Relaxed surfaces of Sc9Te5O5 (P4/n)

Miller indices refer to the conventional cell with roughly a = 9.2 Å, c = 8.5 Å. A slab's termination, or an adsorbate's site, needn't be the most stable one. Unless it was free, the lattice is the bulk crystal's, which may come from another functional.

A (001) slab (10 O, 18 Sc and 10 Te atoms), relaxed in RPBE with the first 10 atoms held:
38
Lattice="9.3989 0 0 0 9.3989 0 0 0 21.4133" pbc="T T F"
Te 7.888 0.549 10.79
Te 6.21 4.15 10.79
Te 0.549 6.21 10.79
Te 4.15 7.888 10.79
Te 2.35 2.35 10.947
Sc 7.049 7.049 10.868
Sc 5.012 1.324 10.971
Sc 9.086 3.375 10.971
Sc 3.375 5.012 10.971
Sc 1.324 9.086 10.971
O 8.305 0.068 7.491
O 5.794 4.631 7.491
O 0.068 5.794 7.491
O 4.631 8.305 7.491
O 2.35 2.35 7.751
Sc 7.69 4.927 8.245
Sc 4.927 6.408 8.245
Sc 9.171 7.69 8.245
Sc 6.408 9.171 8.245
Sc 3.312 0.309 8.284
Sc 0.309 1.388 8.284
Sc 4.391 3.312 8.284
Sc 1.388 4.391 8.284
O 7.049 7.049 8.543
O 5.075 1.388 8.664
O 9.023 3.311 8.664
O 3.311 5.075 8.664
O 1.388 9.023 8.664
Sc 8.01 0.448 13.566
Sc 6.089 4.251 13.566
Sc 0.448 6.089 13.566
Sc 4.251 8.01 13.566
Sc 2.35 2.35 13.69
Te 7.049 7.049 14.043
Te 5.186 1.411 14.136
Te 8.912 3.289 14.136
Te 3.289 5.186 14.136
Te 1.411 8.912 14.136

A (001) slab (10 O, 18 Sc and 10 Te atoms), relaxed in RPBE with the first 18 atoms held:
38
Lattice="9.3989 0 0 0 9.3989 0 0 0 21.4133" pbc="T T F"
O 8.305 0.068 6.241
O 5.794 4.631 6.241
O 0.068 5.794 6.241
O 4.631 8.305 6.241
O 2.35 2.35 6.501
Sc 3.312 0.309 7.034
Sc 0.309 1.388 7.034
Sc 4.391 3.312 7.034
Sc 1.388 4.391 7.034
Sc 7.69 4.927 6.995
Sc 4.927 6.408 6.995
Sc 9.171 7.69 6.995
Sc 6.408 9.171 6.995
O 7.049 7.049 7.293
O 5.075 1.388 7.414
O 9.023 3.311 7.414
O 3.311 5.075 7.414
O 1.388 9.023 7.414
Te 7.909 0.529 9.488
Te 2.35 2.35 9.53
Te 6.189 4.17 9.488
Te 0.529 6.189 9.488
Te 4.17 7.909 9.488
Sc 5.024 1.361 9.838
Sc 9.074 3.339 9.838
Sc 3.339 5.024 9.838
Sc 7.049 7.049 9.773
Sc 1.361 9.074 9.838
Sc 8.009 0.44 12.283
Sc 2.35 2.35 12.312
Sc 6.089 4.259 12.283
Sc 0.44 6.089 12.283
Sc 4.259 8.009 12.283
Te 5.184 1.42 12.912
Te 8.914 3.28 12.912
Te 3.28 5.184 12.912
Te 7.049 7.049 12.865
Te 1.42 8.914 12.912

A (001) slab with H added as an adsorbate (1 H, 10 O, 18 Sc and 10 Te atoms), relaxed in RPBE with the first 20 atoms held:
39
Lattice="9.3989 0 0 0 9.3989 0 0 0 21.4133" pbc="T T F"
Te 5.186 1.411 6.027
Te 8.912 3.289 6.027
Te 3.289 5.186 6.027
Te 1.411 8.912 6.027
Te 7.049 7.049 6.12
Sc 2.35 2.35 6.473
Sc 8.01 0.448 6.598
Sc 6.089 4.251 6.598
Sc 0.448 6.089 6.598
Sc 4.251 8.01 6.598
Sc 5.012 1.324 9.192
Te 2.35 2.35 9.216
Sc 9.086 3.375 9.192
Sc 3.375 5.012 9.192
Sc 1.324 9.086 9.192
Sc 7.049 7.049 9.295
Te 7.888 0.549 9.374
Te 6.21 4.15 9.374
Te 0.549 6.21 9.374
Te 4.15 7.888 9.374
O 5.122 1.35 11.429
O 9.06 3.363 11.352
O 3.262 5.042 11.617
O 7.059 7.068 11.588
O 1.336 9.122 11.563
Sc 3.3 0.349 11.887
Sc 4.416 3.287 11.855
Sc 7.704 4.969 11.885
Sc 4.873 6.374 11.944
Sc 9.178 7.745 11.934
Sc 6.379 9.139 11.925
Sc 0.257 1.487 12.155
Sc 1.345 4.285 12.204
O 2.635 2.271 12.408
O 5.827 4.649 12.646
O 8.252 0.088 12.713
O 0.06 5.84 12.674
O 4.627 8.294 12.673
H 0.509 2.929 13.586

A (001) slab with H added as an adsorbate (1 H, 10 O, 18 Sc and 10 Te atoms), relaxed in RPBE with the first 18 atoms held:
39
Lattice="9.3989 0 0 0 9.3989 0 0 0 21.4133" pbc="T T F"
O 8.305 0.068 6.241
O 5.794 4.631 6.241
O 0.068 5.794 6.241
O 4.631 8.305 6.241
O 2.35 2.35 6.501
Sc 3.312 0.309 7.034
Sc 0.309 1.388 7.034
Sc 4.391 3.312 7.034
Sc 1.388 4.391 7.034
Sc 7.69 4.927 6.995
Sc 4.927 6.408 6.995
Sc 9.171 7.69 6.995
Sc 6.408 9.171 6.995
O 7.049 7.049 7.293
O 5.075 1.388 7.414
O 9.023 3.311 7.414
O 3.311 5.075 7.414
O 1.388 9.023 7.414
Te 7.919 0.478 9.496
Te 6.164 4.186 9.512
Te 0.459 6.131 9.493
Te 4.142 7.942 9.472
Te 2.422 2.447 9.57
Sc 6.944 7.071 9.75
Sc 5.099 1.366 9.811
Sc 9.041 3.21 9.83
Sc 1.369 9.16 9.786
Sc 3.359 5.103 10.347
H 2.601 6.538 11.454
Sc 8.007 0.389 12.285
Sc 6.088 4.159 12.335
Sc 0.876 5.943 12.319
Sc 4.148 7.592 12.302
Sc 2.417 2.334 12.375
Te 5.18 1.181 12.849
Te 7.166 6.945 12.789
Te 8.933 3.224 12.895
Te 1.422 8.906 12.895
Te 3.465 4.861 13.547

A (001) slab (10 O, 18 Sc and 10 Te atoms), relaxed in RPBE with the first 20 atoms held:
38
Lattice="9.3989 0 0 0 9.3989 0 0 0 21.4133" pbc="T T F"
Te 5.186 1.411 6.027
Te 8.912 3.289 6.027
Te 3.289 5.186 6.027
Te 1.411 8.912 6.027
Te 7.049 7.049 6.12
Sc 2.35 2.35 6.473
Sc 8.01 0.448 6.598
Sc 6.089 4.251 6.598
Sc 0.448 6.089 6.598
Sc 4.251 8.01 6.598
Sc 5.012 1.324 9.192
Te 2.35 2.35 9.216
Sc 9.086 3.375 9.192
Sc 3.375 5.012 9.192
Sc 1.324 9.086 9.192
Sc 7.049 7.049 9.295
Te 7.888 0.549 9.374
Te 6.21 4.15 9.374
Te 0.549 6.21 9.374
Te 4.15 7.888 9.374
O 5.084 1.389 11.505
O 9.031 3.31 11.496
O 3.32 5.074 11.502
O 1.4 9.021 11.502
O 7.069 7.051 11.623
Sc 3.329 0.299 11.875
Sc 0.321 1.385 11.879
Sc 4.406 3.315 11.878
Sc 1.401 4.381 11.887
Sc 7.703 4.926 11.92
Sc 4.942 6.412 11.914
Sc 9.186 7.686 11.926
Sc 6.427 9.172 11.921
O 2.347 2.357 12.414
O 8.322 0.063 12.679
O 5.806 4.634 12.672
O 0.08 5.787 12.677
O 4.65 8.305 12.673
